Relaxed surfaces of TiMoGaC (P-3m1)

Miller indices refer to the conventional cell with roughly a = 3.1 Å, c = 13.2 Å. A slab's termination, or an adsorbate's site, needn't be the most stable one. Unless it was free, the lattice is the bulk crystal's, which may come from another functional.

A (0001) slab (2 C, 2 Ga, 2 Mo and 2 Ti atoms), relaxed in RPBE with the first 4 atoms held:
8
Lattice="3.0902 0 0 -1.5451 2.6762 0 0 0 25.8492" pbc="T T F"
Ga 1.545 0.892 6.06
Mo 0 1.784 8.262
C 0 0 9.413
Mo 1.545 0.892 10.572
Ga 0 1.784 12.732
Ti 1.545 0.892 14.948
C 0 0 16.127
Ti 0 1.784 17.243

A (0001) slab with OH added as an adsorbate (8 C, 8 Ga, 1 H, 8 Mo, 1 O and 8 Ti atoms), relaxed in RPBE with the first 16 atoms held:
34
Lattice="6.1804 0 0 -3.0902 5.3524 0 0 0 25.8492" pbc="T T F"
Ga 1.545 0.892 6.06
Ga 4.635 0.892 6.06
Ga 0 3.568 6.06
Ga 3.09 3.568 6.06
Mo 0 1.784 8.262
Mo 3.09 1.784 8.262
Mo -1.545 4.46 8.262
Mo 1.545 4.46 8.262
C 0 0 9.413
C 3.09 0 9.413
C -1.545 2.676 9.413
C 1.545 2.676 9.413
Mo 1.545 0.892 10.572
Mo 4.635 0.892 10.572
Mo 0 3.568 10.572
Mo 3.09 3.568 10.572
Ga -0.007 1.789 12.73
Ga 3.091 1.788 12.73
Ga -1.548 4.457 12.73
Ga 1.542 4.462 12.735
Ti 1.538 0.896 14.934
Ti 4.628 0.915 14.945
Ti -0.023 3.564 14.945
Ti 3.098 3.564 14.945
C 3.081 0.005 16.106
C 6.174 0.005 16.107
C 1.537 2.679 16.106
C 4.628 2.681 16.142
Ti 1.538 4.465 17.193
Ti 0.019 1.774 17.262
Ti 3.056 1.774 17.262
Ti -1.553 4.495 17.262
O 1.538 0.897 18.55
H 1.539 0.897 19.517

A (0001) slab with OH added as an adsorbate (8 C, 8 Ga, 1 H, 8 Mo, 1 O and 8 Ti atoms), relaxed in RPBE with the first 16 atoms held:
34
Lattice="6.1804 0 0 -3.0902 5.3524 0 0 0 25.8492" pbc="T T F"
Ga 1.545 0.892 6.06
Ga 4.635 0.892 6.06
Ga 0 3.568 6.06
Ga 3.09 3.568 6.06
Mo 0 1.784 8.262
Mo 3.09 1.784 8.262
Mo -1.545 4.46 8.262
Mo 1.545 4.46 8.262
C 0 0 9.413
C 3.09 0 9.413
C -1.545 2.676 9.413
C 1.545 2.676 9.413
Mo 1.545 0.892 10.572
Mo 4.635 0.892 10.572
Mo 0 3.568 10.572
Mo 3.09 3.568 10.572
Ga 0 1.797 12.733
Ga 3.09 1.783 12.722
Ga -1.533 4.452 12.733
Ga 1.533 4.452 12.733
Ti 1.554 0.894 14.94
Ti 4.627 0.894 14.94
Ti 3.09 3.555 14.94
Ti 0 3.565 14.992
C 3.09 5.349 16.024
C 3.09 0.002 16.142
C 1.55 2.671 16.143
C 4.631 2.671 16.143
Ti 3.09 1.78 17.203
Ti 0 1.735 17.264
Ti -1.585 4.481 17.264
Ti 1.585 4.481 17.264
O 3.09 5.345 18.6
H 3.09 5.345 19.571
